Relaxed structures from a DFT study of Pd on C's site in SiC (P63mc)

They can include metastable forms and reference structures, such as a clean host or a free molecule. Learned potentials proposed many of the starting structures, and made any amorphous part.

A periodic cell (C47PdSi48, charge -2), relaxed in r2SCAN:
96
Lattice="0 0 10.0772 9.2335 5.3309 0 0 10.6619 0" pbc="T T T"
Si 0.011 5.342 0.008
Si 3.091 5.337 0.015
Si 4.63 8.004 0.006
Si 6.166 10.674 0.014
C 4.568 2.637 1.849
C 6.13 5.406 1.837
C 7.748 13.263 1.836
C 1.544 2.684 1.885
C 0.018 5.333 1.894
C 3.096 5.321 1.895
C 1.575 7.993 1.891
C 4.629 8.01 1.891
C 7.708 8.028 1.886
C 3.095 10.655 1.889
C 6.154 10.682 1.894
Pd 8.839 15.755 1.923
Si 3.062 1.767 2.51
Si 4.667 4.398 2.532
Si 1.555 4.456 2.513
Si 0.028 7.115 2.515
Si 3.106 7.092 2.513
Si 6.176 7.127 2.513
Si 4.637 9.781 2.513
Si 7.695 9.805 2.511
Si 6.143 12.503 2.533
Si 0.03 1.839 2.57
Si 1.614 9.764 2.594
Si 7.034 14.72 2.833
C 0.009 1.829 4.45
C 4.592 4.449 4.429
C 1.542 4.458 4.407
C 0.009 7.122 4.419
C 3.098 7.1 4.406
C 6.171 7.107 4.416
C 4.635 9.768 4.407
C 7.699 9.793 4.404
C 3.075 12.435 4.411
C 6.151 12.413 4.43
C 1.599 9.749 4.467
C 7.639 15.071 4.546
Si 1.545 2.69 5.045
Si 0.007 5.339 5.035
Si 3.072 5.339 5.045
Si 1.575 7.987 5.05
Si 4.628 7.998 5.035
Si 7.707 8.027 5.041
Si 0.008 10.661 4.951
Si 6.162 10.652 5.045
Si 4.623 13.33 5.039
Si 6.123 5.33 5.09
Si 3.109 10.652 5.051
Si 7.679 13.299 5.092
C 0.01 0.008 6.874
C 1.554 2.687 6.917
C 4.624 2.67 6.928
C 0.008 5.337 6.925
C 3.077 5.341 6.934
C 6.133 5.347 6.943
C 1.562 7.985 6.916
C 4.626 8.001 6.924
C 7.697 8.024 6.907
C 3.104 10.666 6.921
C 6.164 10.658 6.935
C 7.699 13.303 6.947
Si 1.568 0.906 7.512
Si 0.01 3.56 7.541
Si 7.689 6.247 7.493
Si 0.021 8.873 7.5
Si 3.088 8.892 7.543
Si 3.089 3.562 7.563
Si 6.165 3.56 7.555
Si 1.54 6.228 7.569
Si 4.613 6.236 7.575
Si 6.165 8.883 7.566
Si 7.707 11.539 7.576
Si 4.629 11.556 7.565
C 7.679 6.269 9.343
C 1.59 0.921 9.381
C 0.014 3.566 9.445
C 3.087 3.57 9.449
C 0.033 8.863 9.356
C 3.094 8.895 9.447
C 6.17 3.564 9.453
C 1.553 6.227 9.461
C 4.617 6.232 9.457
C 6.167 8.898 9.458
C 7.705 11.549 9.457
C 4.633 11.554 9.451
Si 0.011 0.026 9.848
Si 1.549 2.668 10.07
Si 4.616 2.667 10.071
Si 6.189 5.355 10.056
Si 1.547 8.012 10.072
Si 7.707 8 10.067
Si 3.082 10.673 10.072
Si 7.731 13.348 10.058

A periodic cell (C47PdSi48), relaxed in r2SCAN:
96
Lattice="0 0 10.0772 9.2335 5.3309 0 0 10.6619 0" pbc="T T T"
Si 0.011 5.341 0.003
Si 3.087 5.337 0.006
Si 4.63 8.002 0.001
Si 6.165 10.668 0.005
C 6.114 5.403 1.834
C 4.568 13.298 1.845
C 7.733 13.25 1.835
C 1.555 2.699 1.879
C 0.014 5.331 1.889
C 3.089 5.326 1.888
C 1.575 7.973 1.88
C 4.625 8.008 1.887
C 7.692 8.04 1.879
C 3.11 10.658 1.878
C 6.15 10.672 1.887
Pd 8.829 5.103 2.025
Si 3.071 1.773 2.505
Si 0.02 1.927 2.547
Si 4.636 4.401 2.531
Si 1.555 4.469 2.515
Si 0.021 7.105 2.51
Si 3.111 7.086 2.516
Si 6.164 7.128 2.51
Si 1.674 9.717 2.546
Si 4.644 9.773 2.515
Si 7.691 9.814 2.516
Si 6.13 12.473 2.529
Si 6.956 14.677 2.811
C 0.014 1.805 4.425
C 3.084 1.781 4.405
C 1.544 4.452 4.41
C 4.601 4.456 4.431
C 0.011 7.116 4.41
C 3.09 7.11 4.409
C 6.169 7.113 4.41
C 1.569 9.773 4.424
C 4.628 9.774 4.409
C 7.702 9.783 4.409
C 6.16 12.418 4.429
C 7.685 4.437 4.479
Si 0.016 0.009 5.013
Si 1.56 2.682 5.039
Si 0.008 5.337 5.034
Si 3.074 5.343 5.048
Si 1.556 7.992 5.035
Si 4.626 8.001 5.033
Si 7.699 8.014 5.035
Si 3.103 10.672 5.038
Si 6.164 10.653 5.048
Si 4.628 13.333 5.037
Si 6.135 5.349 5.076
Si 7.701 13.3 5.076
C 0.013 0.009 6.909
C 1.553 2.679 6.92
C 4.627 2.672 6.927
C 0.01 5.336 6.921
C 3.078 5.342 6.931
C 6.152 5.344 6.945
C 1.555 7.998 6.917
C 4.626 8.002 6.92
C 7.703 8.009 6.918
C 3.097 10.669 6.918
C 6.168 10.658 6.931
C 7.704 13.319 6.945
Si 1.565 0.903 7.527
Si 7.7 6.235 7.528
Si 0.018 8.883 7.527
Si 3.092 8.892 7.549
Si 0.012 3.562 7.551
Si 3.091 3.567 7.555
Si 6.165 3.559 7.562
Si 1.545 6.225 7.561
Si 4.612 6.232 7.565
Si 6.162 8.889 7.56
Si 7.705 11.541 7.565
Si 4.636 11.554 7.555
C 1.579 0.913 9.422
C 0.014 3.564 9.446
C 3.089 3.569 9.441
C 4.618 6.232 9.447
C 7.702 6.245 9.417
C 0.025 8.88 9.417
C 3.093 8.893 9.444
C 7.707 11.545 9.448
C 4.635 11.553 9.44
C 6.167 3.56 9.453
C 1.55 6.226 9.452
C 6.166 8.892 9.45
Si 0.035 0.022 9.903
Si 1.556 2.687 10.068
Si 4.613 2.663 10.066
Si 6.161 5.345 10.057
Si 1.56 7.998 10.068
Si 7.705 8.015 10.068
Si 3.102 10.667 10.066
Si 7.711 13.325 10.057

A periodic cell (C47PdSi48, charge +2), relaxed in r2SCAN:
96
Lattice="0 0 10.0772 9.2335 5.3309 0 0 10.6619 0" pbc="T T T"
Si 1.536 2.686 0.024
Si 4.612 2.663 0.024
Si 0.001 5.337 0.024
Si 3.078 5.333 0.022
Si 6.142 5.318 0.022
Si 1.558 7.991 0.023
Si 4.623 7.994 0.024
Si 7.699 8.015 0.021
Si 3.094 10.649 0.025
Si 6.157 10.66 0.022
Si 7.676 13.321 0.022
Pd 0.01 10.663 1.411
C 1.555 2.686 1.916
C 4.615 2.664 1.909
C 0 5.332 1.909
C 3.074 5.335 1.905
C 6.131 5.335 1.913
C 1.546 7.973 1.914
C 4.618 7.995 1.909
C 7.678 8.013 1.912
C 3.103 10.665 1.916
C 6.155 10.655 1.904
C 7.685 13.304 1.913
Si 3.084 1.781 2.55
Si 4.594 4.434 2.543
Si 1.544 4.469 2.542
Si 3.096 7.091 2.543
Si 6.146 7.111 2.547
Si 4.642 9.764 2.542
Si 7.69 9.796 2.543
Si 6.136 12.422 2.543
Si 9.231 12.428 2.548
Si -0.001 1.92 2.615
Si 7.574 4.373 2.611
Si 1.661 9.701 2.619
C 3.078 1.777 4.439
C 4.609 4.437 4.431
C 1.539 4.451 4.431
C 0 7.107 4.438
C 3.085 7.104 4.431
C 6.155 7.107 4.437
C 4.624 9.768 4.431
C 7.695 9.781 4.431
C 6.147 12.434 4.431
C 0 1.787 4.48
C 7.684 4.436 4.476
C 1.547 9.768 4.482
Si 0 0 5.07
Si 1.558 2.687 5.057
Si 4.618 2.666 5.063
Si 0.001 5.33 5.062
Si 3.078 5.331 5.061
Si 6.129 5.336 5.056
Si 1.548 7.97 5.058
Si 4.617 7.997 5.062
Si 7.677 8.017 5.057
Si 3.106 10.667 5.058
Si 6.156 10.661 5.061
Si 7.686 13.301 5.056
C 1.548 2.695 6.935
C 0.001 5.33 6.949
C 3.078 5.331 6.947
C 6.127 5.323 6.934
C 1.561 7.975 6.936
C 4.617 7.997 6.949
C 7.687 8.025 6.935
C 3.109 10.654 6.936
C 6.156 10.662 6.947
C 7.674 13.305 6.935
C 4.618 2.666 6.95
C 0.001 0 7.058
Si 1.646 0.949 7.515
Si 7.592 6.279 7.513
Si 0.001 8.765 7.514
Si 6.149 3.55 7.581
Si 0.002 3.563 7.581
Si 3.093 3.568 7.586
Si 1.544 6.201 7.586
Si 4.6 6.225 7.585
Si 3.087 8.881 7.581
Si 6.143 8.898 7.585
Si 7.692 11.531 7.585
Si 4.637 11.556 7.586
Si 0.001 0.001 9.182
C 1.584 0.914 9.435
C 7.655 6.242 9.432
C 0.001 8.839 9.433
C 0.002 3.556 9.474
C 3.079 3.557 9.478
C 6.155 3.553 9.473
C 1.541 6.221 9.477
C 4.618 6.219 9.476
C 3.081 8.885 9.474
C 6.158 8.885 9.476
C 4.62 11.549 9.478
C 7.695 11.551 9.477

A periodic cell (C47PdSi48, charge -3, atomic moments summing to 1.2 μB), relaxed in r2SCAN:
96
Lattice="0 0 10.0772 9.2335 5.3309 0 0 10.6619 0" pbc="T T T"
Si 1.546 2.667 0.001
Si 0.01 5.34 0.005
Si 3.09 5.334 0.012
Si 4.629 8.002 0.004
Si 3.083 10.668 0
Si 6.163 10.674 0.012
C 4.562 2.634 1.846
C 6.09 5.405 1.83
C 7.73 13.247 1.83
C 1.547 2.701 1.886
C 0.014 5.337 1.892
C 3.093 5.31 1.893
C 1.611 7.932 1.882
C 4.631 8.007 1.891
C 7.673 8.088 1.882
C 3.119 10.652 1.885
C 6.15 10.691 1.893
Pd 8.904 15.786 2.025
Si 3.057 1.766 2.505
Si 4.645 4.393 2.528
Si 1.556 4.462 2.519
Si 0.031 7.121 2.505
Si 3.121 7.07 2.514
Si 6.179 7.13 2.506
Si 4.648 9.78 2.518
Si 7.683 9.829 2.516
Si 6.131 12.497 2.527
Si 9.219 7.251 2.556
Si 1.671 9.688 2.559
Si 7.026 4.066 2.779
C 3.077 1.777 4.407
C 4.599 4.45 4.426
C 1.544 4.459 4.412
C 0.015 7.122 4.408
C 3.1 7.101 4.408
C 6.175 7.115 4.409
C 4.634 9.771 4.412
C 7.699 9.796 4.409
C 6.153 12.422 4.426
C 0.01 1.838 4.451
C 7.666 4.427 4.495
C 1.598 9.751 4.452
Si 0.023 0.013 4.972
Si 4.621 2.669 5.037
Si 0.005 5.346 5.037
Si 1.57 7.991 5.043
Si 4.633 7.994 5.037
Si 7.706 8.026 5.043
Si 1.55 2.687 5.051
Si 3.081 5.339 5.052
Si 6.131 5.344 5.077
Si 3.103 10.661 5.051
Si 6.165 10.661 5.052
Si 7.694 13.302 5.076
C 0.007 0.005 6.887
C 1.551 2.681 6.926
C 4.622 2.669 6.928
C 0.007 5.334 6.924
C 3.076 5.339 6.933
C 6.141 5.341 6.939
C 1.556 7.985 6.918
C 4.622 8.002 6.923
C 7.694 8.017 6.919
C 3.098 10.666 6.926
C 6.161 10.658 6.933
C 7.695 13.31 6.939
Si 1.557 0.899 7.514
Si 7.698 6.232 7.511
Si 0.012 8.882 7.509
Si 0.011 3.56 7.551
Si 3.085 3.566 7.558
Si 6.168 3.561 7.557
Si 1.545 6.218 7.562
Si 4.612 6.231 7.555
Si 3.088 8.891 7.551
Si 6.157 8.891 7.561
Si 7.702 11.542 7.555
Si 4.631 11.551 7.559
C 1.575 0.91 9.404
C 3.085 3.565 9.445
C 4.616 6.233 9.444
C 7.69 6.253 9.377
C 0.027 8.864 9.374
C 3.09 8.89 9.449
C 7.706 11.544 9.444
C 4.63 11.552 9.445
C 0.01 3.562 9.45
C 6.169 3.562 9.453
C 1.552 6.219 9.453
C 6.162 8.898 9.452
Si 0.017 0.009 9.926
Si 4.614 2.664 10.071
Si 6.174 5.354 10.055
Si 1.548 7.998 10.075
Si 7.701 8.004 10.075
Si 7.725 13.333 10.054

A periodic cell (C47PdSi48, charge -3, atomic moments summing to 0.2 μB), relaxed in r2SCAN:
96
Lattice="0 0 10.0772 9.2335 5.3309 0 0 10.6619 0" pbc="T T T"
Si 0.012 5.342 0.005
Si 3.093 5.338 0.013
Si 4.631 8.005 0.004
Si 6.167 10.674 0.012
C 4.571 2.638 1.848
C 6.133 5.408 1.837
C 7.751 13.264 1.836
C 1.544 2.681 1.884
C 0.019 5.333 1.893
C 3.098 5.322 1.896
C 1.574 7.994 1.89
C 4.629 8.011 1.891
C 7.71 8.025 1.885
C 3.091 10.656 1.888
C 6.155 10.683 1.896
Pd 8.837 15.754 1.9
Si 3.064 1.768 2.511
Si 4.676 4.397 2.535
Si 1.555 4.453 2.516
Si 0.029 7.116 2.518
Si 3.104 7.095 2.516
Si 6.177 7.128 2.515
Si 4.635 9.783 2.516
Si 7.698 9.802 2.515
Si 6.146 12.511 2.536
Si 0.03 1.828 2.576
Si 1.603 9.769 2.6
Si 7.054 14.731 2.846
C 4.592 4.447 4.429
C 1.541 4.457 4.408
C 0.01 7.121 4.418
C 3.096 7.102 4.406
C 6.172 7.109 4.415
C 4.633 9.767 4.409
C 7.7 9.791 4.405
C 3.076 12.436 4.41
C 6.149 12.414 4.43
C 0.007 1.831 4.455
C 1.599 9.747 4.472
C 7.637 4.409 4.567
Si 4.62 2.667 5.042
Si 0.004 5.343 5.04
Si 4.63 7.993 5.04
Si 7.705 8.025 5.042
Si 0.01 10.663 4.966
Si 1.548 2.685 5.05
Si 3.076 5.34 5.052
Si 6.116 5.337 5.099
Si 1.572 7.987 5.051
Si 3.105 10.657 5.056
Si 6.165 10.655 5.052
Si 7.682 13.289 5.101
C 0.007 0.006 6.879
C 1.552 2.687 6.917
C 4.622 2.669 6.932
C 0.008 5.334 6.927
C 3.075 5.341 6.935
C 6.128 5.344 6.948
C 1.56 7.981 6.917
C 4.623 8.003 6.927
C 7.694 8.025 6.909
C 3.104 10.664 6.922
C 6.162 10.656 6.935
C 7.693 13.299 6.952
Si 1.566 0.905 7.493
Si 0.012 3.56 7.543
Si 7.688 6.24 7.486
Si 0.014 8.874 7.493
Si 3.088 8.892 7.545
Si 3.085 3.568 7.557
Si 6.168 3.562 7.559
Si 1.543 6.221 7.566
Si 4.609 6.235 7.564
Si 6.16 8.889 7.562
Si 7.704 11.537 7.564
Si 4.632 11.551 7.56
C 7.675 6.273 9.332
C 0.034 8.858 9.346
C 1.593 0.923 9.368
C 0.015 3.565 9.446
C 3.09 3.571 9.447
C 3.093 8.895 9.448
C 4.634 11.555 9.449
C 6.171 3.565 9.455
C 1.554 6.227 9.461
C 4.619 6.234 9.452
C 6.167 8.899 9.458
C 7.707 11.548 9.452
Si 0.011 0.026 9.828
Si 1.551 2.666 10.066
Si 4.619 2.668 10.069
Si 6.193 5.358 10.054
Si 1.545 8.014 10.07
Si 7.708 7.998 10.066
Si 3.08 10.674 10.068
Si 7.735 13.349 10.055

A periodic cell (C47PdSi48, charge -1, atomic moments summing to 0.5 μB), relaxed in r2SCAN:
96
Lattice="0 0 10.0772 9.2335 5.3309 0 0 10.6619 0" pbc="T T T"
Si 0.011 5.341 0.007
Si 3.089 5.336 0.011
Si 4.631 8.002 0.006
Si 6.165 10.67 0.011
C 4.568 2.636 1.848
C 6.122 5.405 1.834
C 7.74 13.257 1.835
C 1.548 2.691 1.883
C 0.018 5.335 1.892
C 3.091 5.325 1.893
C 1.576 7.986 1.886
C 4.63 8.009 1.891
C 7.704 8.033 1.884
C 3.101 10.657 1.884
C 6.153 10.676 1.893
Pd 8.838 5.103 1.964
Si 3.066 1.77 2.505
Si 4.653 4.401 2.529
Si 1.554 4.461 2.512
Si 0.025 7.114 2.512
Si 3.108 7.091 2.514
Si 6.173 7.126 2.512
Si 4.639 9.778 2.512
Si 7.696 9.809 2.513
Si 6.137 12.489 2.528
Si 0.027 1.877 2.567
Si 1.637 9.747 2.573
Si 7.001 14.702 2.82
C 0.012 1.822 4.447
C 3.08 1.778 4.407
C 1.544 4.455 4.407
C 4.597 4.453 4.427
C 0.011 7.12 4.414
C 3.096 7.105 4.407
C 6.171 7.111 4.413
C 4.631 9.771 4.407
C 7.702 9.79 4.407
C 6.155 12.416 4.428
C 7.66 4.423 4.515
C 1.585 9.761 4.45
Si 0.012 0.006 4.983
Si 1.555 2.687 5.043
Si 4.625 2.67 5.036
Si 0.009 5.34 5.033
Si 3.074 5.341 5.046
Si 1.566 7.99 5.04
Si 4.629 7.999 5.034
Si 7.703 8.023 5.039
Si 3.105 10.664 5.045
Si 6.163 10.653 5.046
Si 6.129 5.34 5.082
Si 7.69 13.299 5.082
C 0.01 0.007 6.893
C 1.554 2.683 6.918
C 4.625 2.671 6.927
C 0.01 5.337 6.923
C 3.079 5.341 6.932
C 6.141 5.344 6.942
C 1.56 7.991 6.915
C 4.627 8.002 6.923
C 7.701 8.019 6.913
C 3.1 10.667 6.92
C 6.165 10.659 6.932
C 7.699 13.309 6.943
Si 1.565 0.904 7.519
Si 7.693 6.241 7.51
Si 0.017 8.875 7.512
Si 0.013 3.562 7.55
Si 3.089 3.566 7.561
Si 6.165 3.56 7.561
Si 1.545 6.225 7.566
Si 4.613 6.234 7.57
Si 3.09 8.892 7.551
Si 6.164 8.888 7.565
Si 7.705 11.54 7.571
Si 4.632 11.554 7.561
C 1.582 0.914 9.399
C 0.014 3.565 9.448
C 3.087 3.568 9.446
C 7.687 6.257 9.376
C 0.028 8.864 9.379
C 3.093 8.892 9.448
C 4.633 11.552 9.447
C 6.166 3.56 9.453
C 1.551 6.226 9.457
C 4.617 6.232 9.452
C 6.167 8.894 9.456
C 7.705 11.545 9.452
Si 0.019 0.017 9.869
Si 1.551 2.674 10.07
Si 4.613 2.664 10.07
Si 6.175 5.349 10.055
Si 1.551 8.005 10.071
Si 7.707 8.005 10.069
Si 3.09 10.669 10.07
Si 7.72 13.335 10.056

A periodic cell (C47PdSi48, charge +1, atomic moments summing to 0.5 μB), relaxed in r2SCAN:
96
Lattice="0 0 10.0772 9.2335 5.3309 0 0 10.6619 0" pbc="T T T"
Si 0.006 5.337 0
Si 4.625 7.999 0
C 1.564 2.699 1.877
C 4.602 2.657 1.873
C 0.002 5.335 1.889
C 3.055 5.343 1.876
C 6.093 5.368 1.856
C 1.556 7.976 1.88
C 4.621 7.996 1.888
C 7.685 8.021 1.878
C 6.151 10.635 1.876
C 3.117 10.667 1.877
C 7.694 13.253 1.857
Pd 8.874 5.124 2.003
Si 3.078 1.778 2.519
Si 4.561 4.434 2.518
Si 1.538 4.469 2.519
Si 0.009 7.105 2.526
Si 3.097 7.096 2.52
Si 6.157 7.118 2.526
Si 4.638 9.759 2.519
Si 7.694 9.796 2.52
Si 6.12 12.393 2.517
Si 0.025 1.945 2.559
Si 1.694 9.712 2.56
Si 7.034 4.06 2.788
C 0.012 1.805 4.429
C 3.084 1.78 4.411
C 4.612 4.449 4.413
C 1.544 4.451 4.41
C 0.008 7.115 4.418
C 3.089 7.108 4.41
C 6.166 7.111 4.417
C 1.569 9.77 4.43
C 4.627 9.774 4.41
C 7.7 9.783 4.41
C 6.159 12.431 4.413
C 7.674 4.43 4.482
Si 0.016 0.009 5.013
Si 1.56 2.683 5.045
Si 4.623 2.669 5.039
Si 0.007 5.333 5.039
Si 3.077 5.34 5.045
Si 1.554 7.988 5.043
Si 4.622 8.001 5.039
Si 7.695 8.014 5.042
Si 3.104 10.671 5.045
Si 6.162 10.656 5.045
Si 6.13 5.353 5.081
Si 7.701 13.293 5.081
C 0.007 0.004 6.911
C 1.55 2.679 6.922
C 4.626 2.671 6.925
C 0.007 5.334 6.924
C 3.082 5.338 6.928
C 6.15 5.339 6.947
C 1.552 7.996 6.923
C 4.623 8 6.923
C 7.701 8.008 6.922
C 3.095 10.665 6.922
C 6.163 10.662 6.928
C 7.699 13.318 6.947
Si 1.564 0.903 7.522
Si 7.694 6.235 7.529
Si 0.013 8.877 7.529
Si 0.01 3.561 7.554
Si 3.09 3.563 7.556
Si 6.16 3.556 7.562
Si 1.544 6.22 7.558
Si 4.611 6.231 7.566
Si 3.089 8.889 7.554
Si 6.159 8.888 7.557
Si 7.702 11.539 7.566
Si 4.631 11.556 7.556
C 1.581 0.913 9.419
C 0.01 3.561 9.449
C 3.089 3.566 9.446
C 1.542 6.224 9.448
C 7.691 6.239 9.426
C 0.015 8.873 9.426
C 3.089 8.89 9.449
C 6.161 8.886 9.448
C 4.632 11.554 9.446
C 6.162 3.557 9.454
C 4.617 6.227 9.452
C 7.701 11.547 9.452
Si 0.033 0.02 9.871
Si 1.552 2.685 10.064
Si 4.616 2.665 10.068
Si 3.079 5.338 10.069
Si 6.155 5.334 10.057
Si 1.555 7.995 10.067
Si 7.702 8.012 10.066
Si 3.1 10.664 10.064
Si 6.162 10.659 10.069
Si 7.697 13.325 10.057

A periodic cell (C47PdSi48, charge -2), relaxed in r2SCAN:
96
Lattice="0 0 10.0772 9.2335 5.3309 0 0 10.6619 0" pbc="T T T"
Si 6.162 5.334 -0.001
Si 1.533 7.98 0.007
Si 4.608 8 0.005
Si 6.138 10.663 0.006
Si 7.693 13.316 0.006
C 1.596 2.699 1.782
C 7.637 8.014 1.822
C 9.22 15.933 1.825
C 3.08 5.335 1.878
C 6.161 5.333 1.881
C 1.533 7.982 1.892
C 4.602 7.993 1.888
C 9.217 10.65 1.882
C 3.059 10.653 1.882
C 6.141 10.662 1.891
C 4.621 13.326 1.878
C 7.685 13.314 1.889
Si 9.232 7.109 2.2
Si 3.063 1.782 2.489
Si 1.537 4.428 2.491
Si 4.618 4.443 2.507
Si 3.07 7.102 2.526
Si 6.148 7.114 2.513
Si 1.509 9.765 2.523
Si 4.601 9.767 2.521
Si 7.673 9.751 2.523
Si 6.146 12.433 2.527
Si 9.221 12.427 2.521
Si 7.696 15.093 2.515
Pd 0.346 1.964 4.42
C 1.511 4.507 4.369
C 4.644 4.459 4.382
C 3.074 7.1 4.418
C 6.117 7.105 4.409
C 1.514 9.742 4.416
C 4.596 9.765 4.413
C 7.658 9.766 4.415
C 3.11 12.38 4.366
C 6.141 12.435 4.419
C 9.215 12.425 4.414
C 7.67 15.065 4.41
Si 6.159 5.332 5.028
Si 1.529 7.964 5.037
Si 4.591 7.996 5.035
Si 3.048 10.645 5.029
Si 9.206 10.644 5.029
Si 6.125 10.668 5.036
Si 7.679 13.302 5.035
Si 4.582 2.699 5.062
Si 3.092 5.291 5.06
Si 7.59 7.995 5.113
Si 9.178 15.89 5.12
Si 2.159 3.026 5.34
C 6.146 5.324 6.923
C 3.08 5.377 6.948
C 1.529 7.982 6.924
C 4.606 8.005 6.922
C 3.063 10.658 6.919
C 6.139 10.658 6.923
C 9.224 10.65 6.92
C 4.657 13.306 6.949
C 7.696 13.312 6.923
C 7.646 8.005 6.981
C 9.216 15.941 6.986
C 1.531 2.661 7.057
Si 3.119 3.577 7.52
Si 1.538 6.215 7.563
Si 4.615 6.234 7.565
Si 7.685 6.212 7.56
Si 3.063 8.877 7.554
Si 6.124 8.899 7.571
Si 9.216 8.876 7.564
Si 1.523 11.537 7.564
Si 4.613 11.549 7.562
Si 7.68 11.539 7.554
Si 6.168 14.205 7.565
Si 9.23 14.177 7.574
C 3.124 3.58 9.419
C 7.687 6.214 9.441
C 0 8.849 9.449
C 3.067 8.877 9.45
C 6.127 8.901 9.447
C 9.224 8.892 9.443
C 1.54 11.537 9.443
C 7.682 11.543 9.45
C 1.535 6.207 9.457
C 4.628 6.229 9.457
C 4.605 11.551 9.456
C 6.17 14.218 9.457
Si 1.564 2.679 10.014
Si 7.681 7.996 10.05
Si 4.618 2.675 10.072
Si 3.088 5.326 10.072
Si 3.065 10.657 10.075
Si 9.223 10.653 10.075
Si 9.227 15.979 10.051

A periodic cell (C47PdSi48, charge -2, atomic moments summing to 0.9 μB), relaxed in r2SCAN:
96
Lattice="0 0 10.0772 9.2335 5.3309 0 0 10.6619 0" pbc="T T T"
Si 4.623 2.679 0.005
Si 3.078 5.34 0.006
Si 4.598 8.011 0.004
Si 6.141 10.668 0.003
C 1.561 2.699 1.834
C 7.652 8.027 1.831
C 9.221 15.956 1.808
C 4.621 2.676 1.889
C 3.076 5.346 1.889
C 6.147 5.348 1.88
C 1.529 7.999 1.879
C 4.596 8.007 1.887
C 3.069 10.682 1.881
C 6.143 10.671 1.887
C 9.224 10.656 1.876
C 7.686 13.324 1.875
Si 9.219 7.119 2.307
Si 3.067 1.799 2.522
Si 1.538 4.446 2.512
Si 7.688 4.448 2.499
Si 4.611 4.454 2.523
Si 3.061 7.119 2.531
Si 6.142 7.126 2.52
Si 1.52 9.789 2.495
Si 4.601 9.784 2.521
Si 7.678 9.773 2.514
Si 6.155 12.442 2.528
Si 9.222 12.432 2.509
C 7.596 4.388 4.367
C 1.557 4.487 4.404
C 4.613 4.452 4.416
C 3.044 7.119 4.42
C 6.074 7.134 4.408
C 1.586 9.775 4.365
C 4.599 9.784 4.412
C 7.669 9.775 4.408
C 6.176 12.42 4.416
C 9.223 12.391 4.386
C 3.154 12.464 4.41
Pd 0.06 1.399 4.489
Si 3.082 5.352 5.035
Si 6.149 5.354 5.024
Si 4.559 8.015 5.033
Si 9.225 10.641 5.025
Si 3.068 10.691 5.026
Si 6.137 10.666 5.032
Si 4.663 13.341 5.037
Si 1.696 2.764 5.104
Si 1.477 7.997 5.067
Si 7.586 8.023 5.08
Si 7.722 13.302 5.059
Si 9.195 15.258 5.316
C 4.623 2.675 6.925
C 3.084 5.337 6.922
C 6.151 5.34 6.917
C 4.601 8.011 6.922
C 3.062 10.672 6.917
C 6.134 10.667 6.92
C 9.226 10.662 6.919
C 1.571 2.707 6.979
C 9.222 5.35 7.034
C 1.565 7.965 6.954
C 7.654 8.033 6.965
C 7.651 13.295 6.954
Si 9.227 14.179 7.508
Si 1.534 0.915 7.553
Si 3.104 3.577 7.567
Si 6.156 3.557 7.562
Si 1.547 6.208 7.563
Si 4.612 6.236 7.551
Si 7.684 6.245 7.551
Si 3.066 8.888 7.562
Si 6.123 8.908 7.564
Si 9.228 8.889 7.551
Si 7.676 11.539 7.562
Si 4.606 11.565 7.551
C 1.543 0.9 9.442
C 4.611 6.237 9.448
C 7.679 6.23 9.44
C 6.122 8.904 9.446
C 9.227 8.888 9.438
C 4.612 11.566 9.448
C 9.229 14.183 9.421
C 3.104 3.576 9.452
C 6.16 3.568 9.457
C 1.536 6.21 9.455
C 3.064 8.899 9.456
C 7.686 11.54 9.453
Si 1.547 2.683 10.049
Si 7.673 8.01 10.048
Si 9.225 15.973 10.023
Si 6.152 5.347 10.074
Si 1.523 7.994 10.071
Si 3.07 10.677 10.074
Si 9.227 10.654 10.073
Si 7.697 13.324 10.069

A periodic cell (C47PdSi48), relaxed in r2SCAN:
96
Lattice="0 0 10.0772 9.2335 5.3309 0 0 10.6619 0" pbc="T T T"
Si 4.608 8.009 -0.001
C 1.566 2.699 1.847
C 7.671 8.027 1.85
C 9.232 15.99 1.846
C 4.626 2.681 1.885
C -0.001 5.334 1.873
C 3.084 5.348 1.885
C 6.152 5.35 1.881
C 1.539 8.004 1.88
C 4.609 8.013 1.886
C 3.079 10.682 1.879
C 6.15 10.678 1.885
C 7.695 13.335 1.881
Si 0.002 1.821 2.33
Si 3.089 1.794 2.506
Si 1.543 4.466 2.505
Si 4.619 4.457 2.517
Si 7.688 4.453 2.498
Si -0.001 7.108 2.505
Si 3.072 7.123 2.525
Si 6.144 7.124 2.509
Si 1.541 9.785 2.495
Si 4.612 9.789 2.516
Si 7.688 9.794 2.506
Si 6.161 12.451 2.524
C 7.629 4.442 4.373
C 1.553 4.479 4.401
C 4.618 4.457 4.411
C 3.067 7.123 4.417
C 6.118 7.128 4.407
C 1.593 9.786 4.367
C 4.614 9.789 4.41
C 7.683 9.8 4.403
C 6.171 12.441 4.415
C 9.232 12.405 4.384
C 3.117 12.46 4.404
Pd 0.009 1.329 4.522
Si 4.652 2.686 5.038
Si 0 5.332 5.033
Si 3.093 5.356 5.037
Si 6.146 5.351 5.036
Si 4.583 8.019 5.039
Si 3.085 10.683 5.034
Si 6.141 10.684 5.037
Si 1.664 2.76 5.074
Si 1.502 7.986 5.068
Si 7.577 8.081 5.077
Si 7.727 13.312 5.067
Si 9.228 15.183 5.354
C 1.553 2.689 6.94
C 4.62 2.676 6.922
C -0.001 5.338 6.921
C 3.087 5.334 6.92
C 6.158 5.34 6.922
C 4.615 8.008 6.922
C 7.678 8.019 6.945
C 3.073 10.669 6.92
C 6.146 10.666 6.921
C 9.23 5.348 7.038
C 1.574 7.97 6.958
C 7.659 13.303 6.96
Si 0 8.843 7.546
Si 1.547 0.904 7.562
Si 0.001 3.568 7.552
Si 3.101 3.573 7.558
Si 6.156 3.556 7.566
Si 1.553 6.211 7.567
Si 4.617 6.234 7.553
Si 7.686 6.235 7.565
Si 3.08 8.885 7.565
Si 6.135 8.903 7.56
Si 7.682 11.545 7.566
Si 4.615 11.563 7.553
C 1.546 0.901 9.449
C 0.001 3.556 9.439
C 3.094 3.57 9.445
C 4.615 6.234 9.447
C 7.687 6.231 9.45
C 0.001 8.863 9.448
C 6.141 8.901 9.446
C 4.618 11.565 9.447
C 6.16 3.568 9.457
C 1.54 6.214 9.456
C 3.075 8.899 9.457
C 7.693 11.547 9.455
Si 1.554 2.682 10.044
Si 7.679 8.012 10.045
Si 9.232 15.98 10.034
Si 4.625 2.677 10.075
Si 3.081 5.343 10.076
Si 6.151 5.345 10.073
Si 1.535 7.996 10.074
Si 3.081 10.676 10.072
Si 6.151 10.673 10.075
Si 9.232 10.662 10.068
Si 7.698 13.328 10.075
